Relaxed structures: P4/nmm SrTiN2(001) on Fm-3m LiF(100)

1 cell of SrTiN2(001) on 2 of LiF(100), with [010] along [001]; the film is strained by +2.3% and +2.3% in the plane and −1.5% along its normal. The learned potential PET-MAD placed the film on the substrate, for up to three pairs of terminations. DFT then relaxed up to 6 Å on each side of the interface, with the rest of the substrate held and the rest of the film rigid, and the same atoms of each slab alone.

The interface (18 F, 18 Li, 12 N, 6 Sr and 6 Ti atoms), relaxed in r2SCAN+rVV10:
60
Lattice="2.8046 2.8046 0 -2.8046 2.8046 0 0 0 51.84" pbc="T T F"
F -1.398 1.402 6.502
F -1.398 4.207 6.502
Li -2.803 2.803 6.585
Li 0.001 2.803 6.585
Li -1.398 1.404 8.518
F -2.802 2.804 8.529
F 0.003 2.804 8.529
Li -1.398 4.209 8.518
Li 0 0 10.518
F -1.402 1.402 10.518
F 1.402 1.402 10.518
Li 0 2.805 10.518
F 0 0 12.501
Li -1.402 1.402 12.501
Li 1.402 1.402 12.501
F 0 2.805 12.501
Li 0 0 14.484
F -1.402 1.402 14.484
F 1.402 1.402 14.484
Li 0 2.805 14.484
F 0 0 16.467
Li -1.402 1.402 16.467
Li 1.402 1.402 16.467
F 0 2.805 16.467
Li -0.003 2.805 18.439
F -1.404 1.404 18.462
F 1.401 1.403 18.462
Li 2.8 2.803 18.471
Li -1.407 1.407 20.477
Li 1.398 1.403 20.477
F -0.002 2.806 20.452
F 2.8 2.807 20.45
Li 0.002 2.807 22.243
F -1.409 1.411 22.639
F 1.398 1.399 22.641
Li 2.777 2.812 23.113
Sr -0.08 2.825 25.101
N 2.752 2.817 25.211
Ti 2.743 2.82 27.009
N 1.341 1.417 27.657
N 1.341 4.222 27.657
Ti -0.061 2.82 28.302
N -0.062 2.819 30.113
Sr 2.743 2.822 30.19
Sr -0.063 2.822 32.682
N 2.743 2.818 32.76
Ti 2.742 2.819 34.579
N 1.34 1.416 35.226
N 1.34 4.221 35.227
Ti -0.063 2.82 35.873
N -0.062 2.819 37.691
Sr 2.743 2.822 37.768
Sr -0.063 2.822 40.26
N 2.743 2.818 40.339
Ti 2.743 2.82 42.157
N 1.338 1.418 42.799
N 1.339 4.221 42.797
Ti -0.062 2.821 43.439
N -0.061 2.815 45.245
Sr 2.749 2.827 45.357

The strained slab of P4/nmm SrTiN2(001) alone (12 N, 6 Sr and 6 Ti atoms), relaxed in r2SCAN+rVV10:
24
Lattice="2.8046 2.8046 0 -2.8046 2.8046 0 0 0 33.6" pbc="T T F"
Sr -0.07 2.829 6.692
N 2.732 2.825 6.78
Ti 2.733 2.826 8.579
N 1.33 1.423 9.227
N 1.33 4.227 9.226
Ti -0.072 2.825 9.876
N -0.071 2.824 11.686
Sr 2.733 2.827 11.764
Sr -0.073 2.827 14.255
N 2.734 2.823 14.334
Ti 2.732 2.824 16.152
N 1.331 1.421 16.799
N 1.33 4.226 16.801
Ti -0.073 2.825 17.447
N -0.071 2.824 19.264
Sr 2.733 2.827 19.342
Sr -0.073 2.827 21.834
N 2.734 2.823 21.912
Ti 2.733 2.825 23.73
N 1.328 1.423 24.372
N 1.329 4.226 24.371
Ti -0.071 2.826 25.012
N -0.071 2.82 26.819
Sr 2.739 2.832 26.93
